Relaxed structures: amorphous SiO2/HfO2 with an oxide layer of 50% Be and 50% Sc

Each slab has the added oxide between SiO2 below and HfO2 above. Learned potentials melted, quenched and relaxed it. DFT then relaxed only its middle, for up to 12 steps.

A slab (Be4Hf24O106Sc4Si24), relaxed in r2SCAN:
162
Lattice="10.5 0 0 0 10.5 0 0 0 28" pbc="T T F"
O 4.016 4.548 5.202
O 1.372 5.433 5.322
O 9.2 5.596 5.274
O 5.059 8.904 5.283
O 6.581 5.103 5.408
O 3.246 7.139 5.382
O 7.426 7.683 5.447
O 7.062 10.428 5.52
O 5.934 2.507 5.566
O 8.515 2.015 5.669
O 2.529 9.743 5.66
O 0.161 3.307 5.842
Si 2.9 5.617 5.79
Si 5.436 4.038 5.874
Si 7.759 6.128 5.856
Si 6.535 8.962 5.949
O 0.315 0.647 5.972
Si 0.003 4.905 5.995
Si 3.629 8.592 5.954
Si 7.073 1.446 6.1
Si 9.963 1.967 6.372
Si 1.467 10.311 6.745
O 2.956 5.472 7.415
O 5.168 4.098 7.489
O 7.894 6.068 7.467
O 0.84 8.974 7.464
O 10.377 5.223 7.594
O 3.792 8.636 7.589
O 6.391 8.9 7.588
O 7.075 1.338 7.718
O 2.117 0.875 7.819
O 5.305 6.587 7.948
O 9.82 1.981 7.992
Si 4.356 5.309 8.213
O 4.625 1.343 8.298
Si 5.158 8.145 8.331
Si 9.157 5.873 8.447
Si 10.471 8.756 8.836
Si 6.078 1.427 8.945
O 9.675 7.368 8.867
O 9.456 10.042 8.936
Si 3.19 1.208 9.018
Si 9.809 1.088 9.363
O 3.885 5.097 9.723
O 8.68 5.055 9.736
O 6.217 0.059 9.835
O 2.903 2.61 9.8
O 4.996 8.34 9.922
O 6.387 2.567 9.99
O 3.522 0.041 10.145
O 0.719 0.877 10.248
O 0.916 8.79 10.191
O 8.882 1.707 10.531
Si 4.955 9.842 10.54
Si 3.233 3.947 10.654
Be 7.395 1.939 10.917
Si 0.84 10.047 11.229
Si 8.472 5.072 11.344
O 1.822 4.419 11.356
O 4.381 3.808 11.779
O 7.077 4.343 11.782
O 9.604 4.007 11.893
O 8.68 6.542 11.926
O 5.293 9.853 12.116
O 9.906 9.931 12.064
O 7.282 1.179 12.292
Si 0.65 3.958 12.378
O 1.907 10.168 12.441
Si 5.636 4.495 12.544
Sc 9.411 1.334 12.742
O 0.806 2.399 12.768
Sc 9.176 8.113 12.943
Si 6.513 10.445 13.009
O 5.604 6.013 13.111
O 1.817 7.431 13.208
Be 2.417 8.879 13.309
O 7.608 9.311 13.499
Be 1.634 1.225 13.623
O 0.583 5.046 13.65
O 5.576 3.61 13.934
O 3.11 5.047 14.098
Si 1.861 6.084 14.072
O 3.422 9.295 14.324
O 2.937 1.748 14.402
O 5.986 0.37 14.475
O 0.372 0.74 14.483
O 8.494 1.893 14.531
O 9.436 7.355 14.691
O 7.801 4.936 15.068
Hf 5.901 5.983 15.087
Hf 3.723 3.448 15.179
Sc 6.951 2.983 15.324
Hf 4.026 0.188 15.433
Hf 9.627 5.621 15.524
Sc 7.174 9.448 15.641
O 1.43 6.335 15.651
Hf 9.807 1.439 15.918
O 4.181 6.936 15.854
O 6.735 7.57 15.863
O 4.995 2.072 16.129
O 10.017 3.542 16.256
O 5.431 4.439 16.36
Be 2.75 6.664 16.399
O 8.897 10.215 16.628
O 5.405 9.629 16.674
O 2.581 0.052 16.807
O 2.761 3.918 16.842
O 7.443 2.599 17.267
O 9.233 5.871 17.516
Hf 4.907 7.874 17.526
Hf 5.486 2.903 17.928
O 2.958 6.722 17.936
O 9.964 1.594 18.115
Hf 9.505 3.579 18.203
O 6.262 6.692 18.285
Hf 2.634 4.882 18.569
Hf 9.584 10.137 18.625
Hf 2.965 0.082 18.691
O 4.311 1.499 18.672
Hf 7.999 6.465 18.981
O 8.231 8.663 19.048
O 4.167 9.072 19.048
O 0.892 9.593 19.04
O 0.789 4.097 19.059
O 4.384 4.165 19.122
O 7.902 4.357 19.166
O 2.613 0.124 20.784
O 6.116 0.123 20.781
O 9.613 0.123 20.787
O 2.614 5.372 20.772
O 6.116 5.373 20.771
O 9.614 5.372 20.771
O 2.615 2.843 20.971
O 6.112 2.844 20.972
O 9.613 2.844 20.973
O 2.614 8.098 20.976
O 6.113 8.097 20.975
O 9.614 8.097 20.977
Hf 0.864 3.958 21.253
Hf 4.363 3.957 21.255
Hf 7.862 3.959 21.254
Hf 0.864 9.211 21.268
Hf 4.365 9.21 21.266
Hf 7.864 9.211 21.267
Hf 2.614 1.374 22.366
Hf 6.113 1.372 22.365
Hf 9.612 1.376 22.367
Hf 2.613 6.619 22.358
Hf 6.113 6.62 22.358
Hf 9.613 6.618 22.358
O 0.865 0.078 22.743
O 4.368 0.076 22.74
O 7.862 0.077 22.742
O 0.863 5.323 22.728
O 4.365 5.323 22.728
O 7.866 5.324 22.728
O 0.864 2.52 22.783
O 4.362 2.518 22.786
O 7.861 2.52 22.784
O 0.864 7.764 22.787
O 4.362 7.764 22.788
O 7.861 7.764 22.787

A slab (Be4Hf24O106Sc4Si24), relaxed in r2SCAN:
162
Lattice="10.5 0 0 0 10.5 0 0 0 28" pbc="T T F"
O 6.726 3.791 5.032
O 4.233 2.712 5.102
O 1.91 1.123 5.491
O 9.252 4.657 5.528
Si 5.255 3.833 5.717
O 4.84 5.424 5.696
O 0.233 6.815 5.845
O 0.331 9.541 5.867
Si 3.357 1.663 6.018
Si 7.985 3.82 6.06
O 4.16 0.255 6.246
O 8.543 8.26 6.32
O 8.288 2.269 6.378
Si 10.364 5.351 6.483
Si 10.164 8.204 6.48
Si 1.011 0.326 6.593
O 1.026 4.237 6.626
O 6.202 9.382 6.719
O 4.175 7.852 6.852
Si 4.406 6.244 7.061
Si 4.647 9.438 7.099
O 10.489 1.35 7.298
O 2.946 2.609 7.299
O 5.408 3.419 7.313
O 7.623 4.59 7.45
Si 7.622 9.087 7.373
O 3.037 5.492 7.452
Si 8.918 1.454 7.616
Si 2.288 4.052 7.627
O 8.337 10.475 7.71
O 1.908 10.267 7.817
O 9.9 5.67 8.015
O 10.433 8.205 8.094
Si 6.268 4.406 8.303
O 5.475 5.844 8.27
O 4.267 9.809 8.64
O 7.386 8.302 8.758
O 8.599 2.178 9.014
Si 10.288 6.881 9.021
O 1.718 3.851 9.13
Si 2.748 10.029 9.18
O 6.813 3.962 9.746
O 0.923 6.153 9.975
Si 8.302 3.323 10.119
O 9.629 4.255 10.084
O 2.151 8.782 10.066
O 2.852 0.768 10.235
Si 0.716 4.525 10.206
O 9.183 7.217 10.176
Si 7.971 8.314 10.255
O 6.686 7.689 11.027
O 8.471 9.64 10.976
O 8.151 2.842 11.618
O 1.121 3.836 11.623
Si 1.915 8.535 11.681
Si 3.324 0.639 11.788
O 4.931 0.485 11.934
O 0.347 8.589 12.122
O 2.544 7.12 12.171
O 2.663 9.789 12.403
O 3.374 4.564 12.548
Si 6.348 7.463 12.549
O 2.742 1.918 12.599
Si 2.207 3.445 12.743
O 5.034 6.567 12.71
Sc 9.217 10.378 12.695
Si 3.524 6.117 12.988
O 7.35 0.766 13.055
O 7.649 6.585 13.121
Si 5.892 0.068 13.181
O 6.123 8.908 13.298
Hf 9.866 7.339 13.405
Sc 8.16 2.667 13.5
O 10.319 5.393 13.601
O 9.844 1.639 13.707
O 8.774 8.927 13.939
O 1.633 3.48 14.287
O 7.449 4.283 14.547
O 5.224 0.502 14.56
O 3.123 6.113 14.581
Si 7.424 5.862 14.654
O 0.836 7.427 14.703
O 0.752 10.062 14.869
Hf 1.125 5.451 15.027
Hf 0.896 1.396 15.184
O 6.214 6.812 15.183
O 8.698 6.583 15.435
Sc 7.423 8.808 15.476
Be 1.379 8.755 15.559
O 3.04 8.949 15.619
Be 6.07 0.768 15.782
O 7.555 0.329 15.886
Sc 4.363 7.391 15.921
O 2.45 1.287 16.512
O 5.638 8.96 16.668
O 10.356 1.528 16.927
O 0.357 5.29 16.878
O 5.238 1.213 16.987
O 8.703 8.768 17.001
O 0.78 8.277 17.065
Hf 3.66 10.282 17.07
O 4.658 5.858 17.275
Hf 9.129 6.819 17.511
Hf 8.793 0.242 17.584
O 8.063 4.847 17.917
O 3.621 8.276 17.975
O 7.917 2.158 18.079
Be 8.706 3.474 18.3
Be 3.82 6.713 18.356
O 7.308 7.137 18.404
Hf 1.112 1.495 18.613
O 2.132 3.239 18.638
Hf 6.15 5.292 18.6
O 2.214 10.314 18.624
Hf 6.103 1.581 18.741
Hf 5.961 8.696 18.705
Hf 1.097 4.853 18.765
Hf 1.584 8.298 18.785
O 7.272 10.258 18.795
O 2.39 6.376 18.855
O 10.035 3.426 19.144
O 5.384 3.458 19.107
O 10.105 0.094 19.17
O 10.299 6.865 19.159
O 4.807 10.412 19.179
O 5.019 6.867 19.373
O 0.886 1.637 20.855
O 6.136 1.639 20.854
O 0.884 5.127 20.856
O 6.135 5.13 20.856
O 0.882 8.628 20.852
O 6.132 8.633 20.851
O 8.857 1.631 21.049
O 3.604 8.626 21.049
O 8.855 8.631 21.043
O 3.608 1.63 21.055
O 3.606 5.128 21.055
O 8.856 5.13 21.052
Hf 4.723 3.379 21.342
Hf 9.973 3.38 21.339
Hf 4.718 6.877 21.338
Hf 9.969 6.88 21.335
Hf 4.718 10.378 21.336
Hf 9.97 10.381 21.334
Hf 2.134 1.627 22.442
Hf 7.384 1.629 22.438
Hf 2.132 5.125 22.444
Hf 7.384 5.13 22.441
Hf 2.131 8.624 22.439
Hf 7.383 8.63 22.434
O 0.839 3.38 22.817
O 6.09 3.383 22.818
O 0.835 6.877 22.811
O 6.088 6.884 22.809
O 0.836 10.381 22.808
O 6.087 10.383 22.808
O 3.282 3.375 22.868
O 8.531 3.378 22.862
O 3.277 6.877 22.866
O 8.528 6.883 22.86
O 3.276 10.372 22.861
O 8.528 10.378 22.859

A slab (Be4Hf24O106Sc4Si24), relaxed in r2SCAN:
162
Lattice="10.5 0 0 0 10.5 0 0 0 29" pbc="T T F"
O 2.177 1.953 5.417
O 4.917 3.121 5.679
O 10.025 1.533 5.835
O 7.594 2.522 5.931
O 1.139 9.95 5.937
O 7.888 10.375 6.064
Si 1.027 1.058 6.195
Si 3.613 2.255 6.19
O 4.228 0.771 6.364
Si 8.544 1.323 6.48
Si 6.32 3.353 6.516
O 6.665 4.953 6.523
O 7.317 7.693 6.461
O 0.892 7.412 6.676
O 9.104 5.886 6.797
O 3.289 8.769 6.815
O 0.946 4.78 7.018
Si 1.653 8.799 6.984
Si 7.544 6.204 7.104
Si 7.343 9.203 7.064
Si 0.102 6.146 7.325
Si 4.272 9.977 7.333
O 3.107 3.1 7.49
O 5.803 9.532 7.456
O 1.308 1.248 7.801
O 6.145 2.661 7.994
Si 2.081 4.221 8.025
O 8.712 1.345 8.124
O 8.376 9.32 8.344
O 3.034 5.487 8.381
O 1.35 9.315 8.526
O 3.615 0.023 8.719
O 7.179 6.339 8.682
Si 2.012 0.276 8.912
O 10.498 6.438 8.905
Si 8.544 0.18 9.248
O 1.209 3.676 9.272
O 4.97 4.357 9.526
Si 5.681 2.933 9.553
O 8.995 4.407 9.815
Si 3.91 5.524 9.774
O 4.799 6.872 9.825
O 7.062 0.363 9.909
Si 6.414 6.832 10.018
O 4.611 1.945 10.239
Si 10.48 3.874 10.301
O 2.194 0.758 10.42
O 9.68 10.498 10.442
Si 0.177 6.758 10.482
O 6.797 8.319 10.48
O 6.918 3.089 10.596
Si 7.819 4.384 10.949
O 1.197 7.929 10.899
Si 6.343 9.802 10.91
O 4.74 9.946 10.949
Si 3.797 0.766 10.975
O 10.172 2.544 11.066
O 6.894 5.71 11.077
O 0.411 5.245 11.169
O 3.1 5.317 11.157
Be 10.411 1.123 11.322
O 9.451 7.22 11.506
O 2.086 3.125 12.148
Sc 10.48 8.973 12.053
O 8.497 4.321 12.444
O 6.941 10.179 12.354
O 0.781 0.629 12.536
O 3.464 1.001 12.542
Si 2.698 4.573 12.574
Si 2.021 1.686 12.972
Sc 10.009 5.89 13.145
O 1.544 5.373 13.467
O 3.946 4.624 13.578
O 6.708 7.833 13.593
Si 7.336 9.292 13.638
O 8.989 9.28 13.708
O 0.484 7.653 13.85
O 6.022 2.853 14.135
Be 5.27 4.29 14.18
Hf 7.897 3.705 14.306
O 2.084 2.109 14.484
O 9.116 2.198 14.601
O 6.356 5.302 14.728
Be 6.412 6.893 14.73
O 8.988 5.362 14.853
O 6.791 10.157 14.935
Hf 2.122 6.566 15.125
Hf 10.344 9.005 15.312
Hf 5.402 1.344 15.435
O 3.794 7.449 15.447
O 3.883 0.174 15.505
O 0.374 0.364 15.495
Si 9.897 1.603 15.885
O 7.003 7.405 16.147
O 1.48 8.23 16.158
Sc 2.349 1.879 16.384
O 4.262 2.837 16.351
O 7.57 3.554 16.477
O 0.375 2.74 16.551
O 1.906 5.274 16.584
Hf 7.688 5.576 16.725
Hf 3.361 9.079 16.702
O 9.152 8.619 16.786
O 8.793 0.925 16.912
Hf 7.207 9.445 16.911
O 6.288 0.828 17.141
O 2.331 0.265 17.538
O 5.667 5.577 17.505
O 9.549 5.851 17.507
O 5.275 8.809 17.48
Hf 4.28 4.131 17.909
Hf 0.539 4.396 17.889
Hf 7.622 2.191 18.034
O 2.37 3.274 18.303
O 5.792 2.986 18.543
O 9.339 3.128 18.54
O 2.832 8.501 18.597
Hf 5.78 7.289 18.694
Hf 9.405 7.697 18.721
O 7.522 8.685 18.756
O 7.553 6.227 19.045
O 0.938 6.305 19.126
O 3.901 6.289 19.136
O 0.122 9.099 19.128
Be 2.402 7.173 19.271
Sc 1.757 10.083 19.261
O 7.601 1.451 20.144
O 0.596 3.933 20.052
O 4.097 3.943 20.061
O 0.787 1.319 20.258
O 3.959 1.425 20.32
O 7.572 3.874 20.287
Hf 2.359 2.864 20.499
Hf 5.814 2.93 20.603
Hf 9.334 2.968 20.578
O 2.316 7.329 20.896
O 5.817 7.329 20.89
O 9.33 7.325 20.895
Hf 0.587 5.792 21.094
Hf 4.087 5.795 21.093
Hf 7.592 5.793 21.092
O 2.336 4.806 21.591
O 5.837 4.809 21.59
O 9.336 4.802 21.6
O 2.321 9.9 21.572
O 5.826 9.901 21.561
O 9.32 9.896 21.575
Hf 0.566 0.498 22.12
Hf 4.068 0.501 22.109
Hf 7.569 0.5 22.121
O 2.326 1.836 22.275
O 5.825 1.836 22.277
O 9.327 1.832 22.293
Hf 2.323 8.232 22.701
Hf 5.824 8.237 22.696
Hf 9.326 8.228 22.703
O 0.577 6.978 22.839
O 4.077 6.981 22.833
O 7.577 6.983 22.83
O 0.573 9.418 23.421
O 4.079 9.423 23.413
O 7.566 9.421 23.421

A slab (Be4Hf24O106Sc4Si24), relaxed in r2SCAN:
162
Lattice="10.5 0 0 0 10.5 0 0 0 28" pbc="T T F"
O 7.251 0.693 5.13
O 4.544 0.043 5.214
O 0.292 7.362 5.161
O 9.718 9.804 5.246
O 1.915 9.595 5.285
O 3.735 7.748 5.355
O 5.562 2.706 5.604
O 0.119 4.393 5.578
Si 0.486 8.895 5.73
Si 3.477 9.357 5.736
Si 5.759 1.071 5.767
Si 8.717 0.44 5.862
O 9.642 1.796 5.86
O 4.323 5.068 5.86
Si 0.344 5.976 6.057
Si 3.5 6.407 6.317
Si 5.507 4.121 6.476
O 1.92 6.02 6.535
Si 10.071 3.192 6.572
O 6.832 5.11 6.607
O 9.479 6.137 6.987
O 8.721 3.647 7.337
O 8.28 10.356 7.333
O 5.866 0.78 7.363
O 0.529 8.757 7.364
O 3.595 9.379 7.364
Si 8.234 5.179 7.474
O 4.152 6.838 7.744
O 6.113 8.684 7.75
O 0.654 3.058 7.789
O 5.189 3.599 7.984
Si 6.819 10.139 8.016
Si 4.563 8.34 8.168
O 0.574 0.648 8.36
Si 0.458 9.596 8.736
O 8.001 5.591 9.022
Si 0.625 2.109 9.08
O 9.559 9.238 9.432
Si 5.422 3.474 9.58
O 7.088 10.251 9.586
O 9.907 2.819 9.825
O 4.308 8.542 9.761
O 1.494 9.031 9.845
Be 8.652 10.292 9.868
O 6.345 2.316 10.043
O 1.814 1.934 10.191
O 4.111 3.71 10.535
O 6.116 4.945 10.523
Si 7.821 5.337 10.597
O 8.915 0.939 10.812
O 3.69 6.234 10.812
Si 3.901 7.812 11.159
Sc 6.93 0.899 11.292
Si 9.284 2.54 11.343
O 8.635 4.183 11.303
Si 4.571 5.031 11.374
Si 1.138 9.004 11.437
O 7.93 6.718 11.493
Si 1.522 1.577 11.762
O 2.538 8.294 11.931
O 1.099 0.02 11.98
O 10.212 8.289 11.971
O 5.204 7.881 12.133
O 7.534 9.322 12.122
O 0.225 2.465 12.229
O 5.236 0.21 12.341
Si 8.605 8.079 12.27
O 8.05 2.192 12.525
O 2.925 1.787 12.566
Be 5.898 9.228 12.651
O 4.811 5.182 12.949
Si 4.307 1.249 13.253
Sc 6.42 6.559 13.54
O 5.293 2.519 13.563
O 8.258 7.633 13.829
Sc 7.289 2.667 14.21
O 6.985 4.569 14.176
O 5.88 8.91 14.25
O 3.926 0.455 14.611
Hf 5.025 4.316 15.027
O 8.632 0.421 15.054
O 0.254 2.008 15.11
O 3.071 3.83 15.093
O 2.675 8.254 15.055
O 0.537 9.775 15.061
Sc 7.624 9.167 15.188
O 5.657 6.433 15.339
Si 10.176 0.558 15.547
Hf 4.341 9.267 15.547
Si 1.254 8.469 15.757
Hf 1.38 3.414 15.87
O 0.116 7.31 15.854
O 6.051 2.7 15.956
O 6.194 9.87 16.628
O 7.869 7.956 16.885
O 0.415 4.838 16.962
O 4.787 4.945 17.063
O 10.329 0.504 17.208
O 3.923 0.103 17.255
O 7.845 5.428 17.282
O 4.348 7.915 17.299
O 1.577 8.786 17.346
Hf 5.83 1.366 17.417
Hf 6.003 6.647 17.374
Hf 9.508 6.668 17.361
O 1.696 2.56 17.634
O 7.811 0.849 17.723
Be 2.955 1.231 18.062
Be 9.219 1.313 18.191
O 4.076 2.251 18.294
O 9.443 2.852 18.607
O 9.622 8.273 18.633
Hf 7.71 9.447 18.571
O 6.346 2.94 18.717
Hf 0.602 9.734 18.727
Hf 0.726 4.014 18.796
Hf 4.434 4.095 18.809
Hf 7.858 4.134 18.833
Hf 4.454 9.283 18.762
O 6.199 8.129 18.931
O 2.449 0.173 19.241
O 2.541 4.935 19.215
O 9.666 5.45 19.217
O 5.908 0.122 19.261
O 6.034 5.458 19.263
O 9.437 0.24 19.391
O 0.774 4.207 20.921
O 4.274 4.205 20.919
O 7.771 4.207 20.922
O 0.776 9.458 20.919
O 4.272 9.454 20.92
O 7.771 9.457 20.917
O 0.774 1.484 21.114
O 4.273 1.481 21.115
O 7.773 1.483 21.114
O 0.772 6.732 21.113
O 4.273 6.729 21.114
O 7.772 6.732 21.114
Hf 2.522 0.367 21.405
Hf 6.022 0.366 21.405
Hf 9.523 0.369 21.401
Hf 2.522 5.616 21.403
Hf 6.022 5.616 21.405
Hf 9.522 5.618 21.405
Hf 0.774 2.952 22.505
Hf 4.274 2.951 22.503
Hf 7.773 2.952 22.505
Hf 0.774 8.202 22.501
Hf 4.273 8.2 22.504
Hf 7.773 8.203 22.501
O 2.523 1.802 22.932
O 6.024 1.802 22.931
O 9.523 1.804 22.929
O 2.524 4.243 22.876
O 6.021 4.243 22.877
O 9.523 4.246 22.878
O 2.522 7.052 22.928
O 6.023 7.052 22.93
O 9.523 7.055 22.929
O 2.522 9.493 22.877
O 6.024 9.493 22.876
O 9.522 9.495 22.871

A slab (Be4Hf24O106Sc4Si24), relaxed in r2SCAN:
162
Lattice="10.5 0 0 0 10.5 0 0 0 28" pbc="T T F"
O 6.674 5.241 5.112
O 9.338 4.465 5.252
O 8.583 6.984 5.341
O 5.724 2.921 5.356
O 5.652 0.36 5.486
O 0.932 2.723 5.628
O 3.814 4.537 5.567
O 0.122 8.522 5.584
O 7.84 9.416 5.58
Si 8.158 5.497 5.741
O 5.369 8.294 5.732
O 1.144 0.239 5.826
Si 5.435 4.437 5.811
O 3.397 1.702 5.919
O 3.029 6.829 5.948
Si 9.041 8.372 5.998
Si 5.002 1.686 6.102
Si 6.322 9.556 6.146
Si 0.051 3.935 6.206
Si 1.845 1.586 6.329
O 1.177 5.092 6.428
Si 1.333 9.261 6.43
Si 2.759 5.348 6.53
O 2.973 9.179 6.473
Si 4.019 7.942 6.564
O 5.596 4.886 7.373
O 8.157 5.403 7.369
O 5.412 1.902 7.647
O 9.838 3.473 7.601
O 8.956 8.503 7.62
O 6.14 9.698 7.764
O 1.737 1.59 7.949
O 4.577 7.365 8
O 0.969 8.95 7.987
O 3.217 5.222 8.112
Si 8.679 4.283 8.419
Si 4.744 5.787 8.426
Si 9.995 9.21 8.632
O 9.903 0.354 8.682
O 7.448 3.324 8.877
Si 6.223 2.244 8.997
Si 0.577 1.485 9.109
Si 6.65 9.772 9.355
O 6.804 0.878 9.618
O 9.114 5.295 9.616
O 10.3 7.917 9.724
O 0.164 2.917 9.752
O 5.394 5.647 9.874
O 8.048 9.117 9.889
O 5.084 2.808 10.018
O 1.331 0.832 10.409
Si 9.889 6.5 10.382
O 5.476 9.172 10.359
Be 0.475 3.996 10.766
O 0.574 5.562 11.086
Be 8.46 8.614 11.389
Si 4.586 2.813 11.542
Si 5.477 5.565 11.489
O 9.11 7.098 11.706
Si 1.65 1.591 11.786
O 3.181 2.062 11.8
Si 5.523 8.65 11.914
O 4.444 4.385 11.98
O 6.924 5.04 12.019
O 5.156 7.048 12.025
O 0.842 3.061 12.122
O 9.344 9.708 12.327
O 5.654 1.964 12.412
O 7.085 8.856 12.373
Be 0.289 9.7 12.748
O 1.294 0.434 12.86
O 4.529 9.413 12.934
Be 7.987 9.976 12.948
O 9.301 4.465 13.002
Sc 0.104 6.656 13.103
Si 7.698 4.649 13.39
O 1.073 8.517 13.45
Si 0.141 3.669 13.531
Si 6.453 1.858 13.795
Sc 2.832 9.83 13.85
O 7.408 0.521 13.919
O 7.309 3.189 13.956
O 0.978 4.914 14.158
O 10.479 2.394 14.456
O 7.471 5.704 14.556
O 9.802 7.138 14.77
O 2.818 1.022 14.968
O 5.504 1.547 15.062
O 2.558 9.033 15.649
Sc 0.657 8.269 15.733
Sc 6.543 10.27 15.733
Hf 1.069 1.55 15.922
O 2.496 3.226 16.043
O 7.679 8.632 16.073
Hf 8.35 6.485 16.157
Hf 1.216 4.77 16.399
Hf 4.019 1.979 16.475
O 1.561 6.78 16.643
O 9.67 5.052 16.695
O 10.495 10.422 16.827
O 4.903 0.013 17.036
O 5.108 3.513 16.991
O 0.298 2.923 17.087
O 4.646 7.586 17.232
O 9.787 7.699 17.329
O 7.436 0.505 17.363
Hf 3.438 9.059 17.446
O 2.413 0.91 17.677
O 7.103 6.126 17.721
Hf 8.72 9.414 17.709
O 7.863 3.445 18.449
O 1.363 5.034 18.383
Hf 9.773 3.817 18.59
O 1.829 8.784 18.609
Hf 5.985 3.879 18.684
Hf 0.699 6.918 18.679
Hf 5.872 7.252 18.743
Hf 5.998 0.18 18.866
Hf 0.869 0.26 18.889
O 7.191 8.931 18.919
O 5.132 2.002 19.199
O 10.165 1.875 19.323
O 4.957 5.544 19.331
O 4.648 9.193 19.295
O 9.936 9.337 19.327
O 9.704 5.728 19.392
O 0.76 0.299 20.962
O 6.009 0.291 20.957
O 0.754 3.808 20.959
O 6.003 3.794 20.953
O 0.762 7.314 20.969
O 6.01 7.289 20.96
O 3.473 3.797 21.145
O 3.479 0.298 21.154
O 8.729 0.298 21.158
O 8.726 3.804 21.152
O 3.48 7.3 21.157
O 8.732 7.302 21.164
Hf 4.59 2.048 21.434
Hf 9.839 2.053 21.439
Hf 4.594 5.547 21.436
Hf 9.844 5.552 21.448
Hf 4.595 9.048 21.441
Hf 9.848 9.053 21.453
Hf 2.006 0.301 22.547
Hf 7.255 0.296 22.545
Hf 2.006 3.801 22.542
Hf 7.251 3.797 22.54
Hf 7.257 7.295 22.549
Hf 2.011 7.302 22.552
O 5.954 2.047 22.911
O 0.705 2.06 22.913
O 5.958 5.54 22.914
O 0.713 5.556 22.922
O 5.96 9.044 22.918
O 0.711 9.06 22.933
O 8.396 2.049 22.964
O 3.149 2.052 22.964
O 3.156 5.547 22.963
O 8.401 5.545 22.973
O 8.401 9.049 22.975
O 3.155 9.053 22.969

A slab (Be4Hf24O106Sc4Si24), relaxed in r2SCAN:
162
Lattice="10.5 0 0 0 10.5 0 0 0 28" pbc="T T F"
O 9.456 5.36 5.293
O 6.75 5.894 5.314
O 4.896 7.964 5.289
O 4.37 0.25 5.589
O 0.571 7.324 5.589
O 1.628 4.806 5.675
O 4.18 5.397 5.747
O 2.514 9.02 5.69
Si 5.356 6.507 5.908
O 3.513 2.834 6.034
Si 0.357 5.767 6.028
Si 4.083 9.208 6.013
O 0.042 10.028 6.043
O 6.089 2.103 6.056
Si 8.049 5.33 6.12
Si 1.043 8.726 6.25
Si 3.06 4.377 6.348
Si 4.574 1.642 6.407
O 7.927 3.803 6.628
O 8.487 1.21 6.825
Si 7.349 2.369 7.036
Si 9.803 0.37 7.247
O 8.207 6.273 7.44
O 5.62 6.753 7.49
O 0.142 5.611 7.649
O 4.476 9.098 7.594
O 1.114 8.47 7.842
O 4.504 1.344 8.012
O 0.369 1.413 7.952
O 2.906 4.525 7.971
Si 4.758 7.742 8.428
O 9.441 9.755 8.376
O 6.78 2.412 8.573
Si 9.351 6.058 8.554
O 3.315 7.041 8.594
Si 0.017 8.71 9
Si 5.58 1.537 9.157
Si 2.951 5.587 9.252
O 9.77 7.373 9.423
Si 0.584 1.093 9.604
O 6.207 0.158 9.661
O 9.083 4.857 9.666
O 5.449 8.107 9.814
O 0.529 9.893 10.072
O 10.034 2.14 10.156
Be 9.191 3.367 10.211
O 1.639 5.663 10.229
O 2.045 1.417 10.325
O 4.904 2.5 10.259
O 4.175 5.298 10.302
Si 6.3 9.295 10.519
O 7.76 8.747 10.828
O 6.706 5.678 11.024
Si 5.219 5.466 11.518
O 8.316 3.246 11.608
Si 5.019 2.555 11.835
Si 1.201 6.039 11.797
Si 2.313 1.17 11.914
Sc 8.389 5.313 11.922
O 5.457 9.647 11.885
O 8.721 0.561 11.966
O 10.125 6.357 12.005
O 2.008 7.427 12.144
O 2.239 10.102 12.205
O 6.302 1.648 12.304
Sc 9.006 9.179 12.257
O 3.902 1.507 12.42
Si 8.001 1.877 12.434
O 5.04 4.038 12.42
O 1.682 4.786 12.746
O 1.359 2.136 12.763
O 4.962 6.482 12.763
Be 5.353 0.382 12.865
Si 2.274 8.725 13.074
Hf 5.569 8.287 13.529
O 7.603 8.886 13.536
Si 1.24 3.506 13.7
O 7.599 5.113 13.805
O 3.634 8.655 13.887
O 8.038 1.971 14.05
O 1.024 8.918 14.079
O 10.206 3.727 14.155
O 5.559 10.395 14.341
Sc 5.641 5.324 14.707
O 9.64 10.399 14.751
O 2.244 3.216 14.933
Hf 8.383 3.691 15.002
O 6.177 7.237 15.016
Sc 7.718 10.339 15.045
Si 0.511 9.833 15.328
O 6.243 3.573 15.486
Be 4.667 10.257 15.628
O 1.388 0.469 16.123
O 4.241 0.975 16.525
O 4.782 5.923 16.538
O 4.641 9.029 16.53
O 0.354 8.84 16.59
O 7.795 8.878 16.609
O 7.212 0.916 16.655
Hf 2.351 2.23 16.707
O 0.128 6.036 16.679
O 7.76 6.237 16.905
O 8.497 3.37 16.954
Hf 5.797 2.369 17.105
Hf 6.048 7.578 17.067
Hf 9.39 7.514 17.205
O 3.877 3.353 17.385
O 0.767 3.158 17.453
Be 9.693 2.695 18.011
Hf 0.623 5.037 18.297
Hf 4.347 5.091 18.302
Hf 0.841 10.104 18.346
Hf 4.204 10.118 18.324
Hf 7.74 10.271 18.321
O 6.126 3.844 18.429
Hf 7.87 4.847 18.413
O 2.501 9.082 18.526
O 2.416 1.13 18.62
O 9.517 1.192 18.591
O 6.053 9.082 18.58
O 9.462 9.092 18.623
O 2.484 5.803 18.674
O 5.879 1.139 18.798
O 5.927 6.409 18.804
O 9.478 6.394 18.871
O 9.521 3.876 19.043
O 0.727 5.225 20.445
O 4.234 5.226 20.447
O 7.728 5.223 20.449
O 0.727 10.475 20.445
O 4.237 10.475 20.446
O 7.728 10.473 20.449
O 0.727 2.499 20.638
O 4.229 2.5 20.64
O 7.726 2.498 20.645
O 0.729 7.75 20.637
O 7.729 7.749 20.643
O 4.231 7.75 20.641
Hf 2.479 1.386 20.929
Hf 5.978 1.383 20.934
Hf 9.476 1.383 20.932
Hf 2.48 6.636 20.929
Hf 5.98 6.633 20.933
Hf 9.478 6.634 20.931
Hf 0.728 3.97 22.027
Hf 4.229 3.969 22.029
Hf 7.728 3.969 22.032
Hf 0.731 9.22 22.027
Hf 4.232 9.22 22.03
Hf 7.731 9.219 22.032
O 2.48 0.012 22.398
O 5.979 0.01 22.408
O 9.479 0.012 22.404
O 2.478 5.262 22.399
O 5.978 5.26 22.406
O 9.477 5.262 22.403
O 2.477 2.822 22.453
O 5.976 2.819 22.459
O 9.479 2.821 22.456
O 2.48 8.072 22.454
O 5.98 8.069 22.459
O 9.482 8.071 22.455
